Relaxed structures from a DFT study of a free-standing 0.73 nm diameter [110] nanowire of Au (Fm-3m); 7 atoms per repeat

They can include metastable forms, forms that only their symmetry keeps from distorting, and reference structures, such as a clean host or a free molecule. Many lattices were held, and may come from another functional.

A wire (7 Au atoms), relaxed in PBEsol:
7
Lattice="2.9184 0 0 0 16.8 0 0 -8.4 14.5492" pbc="T F F"
Au 1.459 3.437 5.015
Au 0 5.843 4.951
Au 1.459 6.585 7.241
Au 1.459 1.815 7.308
Au 0 4.2 7.275
Au 1.459 4.963 9.534
Au 0 2.557 9.598

A wire (7 Au atoms), relaxed in r2SCAN:
7
Lattice="2.9184 0 0 0 16.8 0 0 -8.4 14.5492" pbc="T F F"
Au 0 5.858 4.93
Au 1.459 3.427 4.968
Au 1.459 6.633 7.235
Au 1.459 1.767 7.315
Au 0 4.2 7.275
Au 0 2.542 9.619
Au 1.459 4.973 9.581
